Relaxed surfaces of ReB3 (P63/mmc)

Miller indices refer to the conventional cell with roughly a = 2.9 Å, c = 8.9 Å. A slab's termination, or an adsorbate's site, needn't be the most stable one. Unless it was free, the lattice is the bulk crystal's, which may come from another functional.

A (10-14) slab (42 B and 14 Re atoms), relaxed in r2SCAN:
56
Lattice="2.8731 0 0 0 13.5823 0 0 0 28.0183" pbc="T T F"
B 0 1.268 8.384
B 0 8.011 8.407
B 1.437 0.504 8.752
B 0 13.148 8.904
Re 1.437 2.819 9.024
B 0 6.356 8.965
Re 1.437 9.583 9.083
B 0 4.626 9.179
B 0 11.329 9.392
B 1.437 6.173 10.018
B 1.437 4.463 10.626
Re 0 7.838 10.598
B 1.437 11.288 10.614
B 0 12.445 10.614
Re 0 1.099 10.684
B 1.437 2.735 11.142
B 0 4.385 11.797
B 1.437 8.407 12.187
B 1.437 10.449 12.207
Re 1.437 6.038 12.29
Re 1.437 12.809 12.291
B 0 2.66 12.359
B 0 9.372 12.445
B 0 0.882 12.877
B 1.437 2.601 13.53
B 0 6.498 13.92
B 1.437 0.819 14.009
Re 0 4.227 14.03
B 1.437 7.61 14.009
Re 0 10.994 13.989
B 0 8.722 14.098
B 1.437 12.619 14.488
B 0 0.757 15.141
B 0 5.849 15.574
Re 1.437 2.411 15.727
Re 1.437 9.183 15.728
B 0 12.561 15.659
B 1.437 4.771 15.811
B 1.437 6.814 15.831
B 0 10.835 16.221
B 1.437 12.486 16.877
Re 0 0.54 17.335
B 0 2.776 17.404
B 1.437 3.932 17.404
Re 0 7.383 17.421
B 1.437 10.758 17.393
B 1.437 9.047 18
B 0 3.892 18.626
B 0 10.594 18.839
Re 1.437 5.637 18.935
Re 1.437 12.401 18.994
B 0 2.073 19.114
B 0 8.865 19.054
B 1.437 1.134 19.267
B 0 0.37 19.634
B 0 7.21 19.612
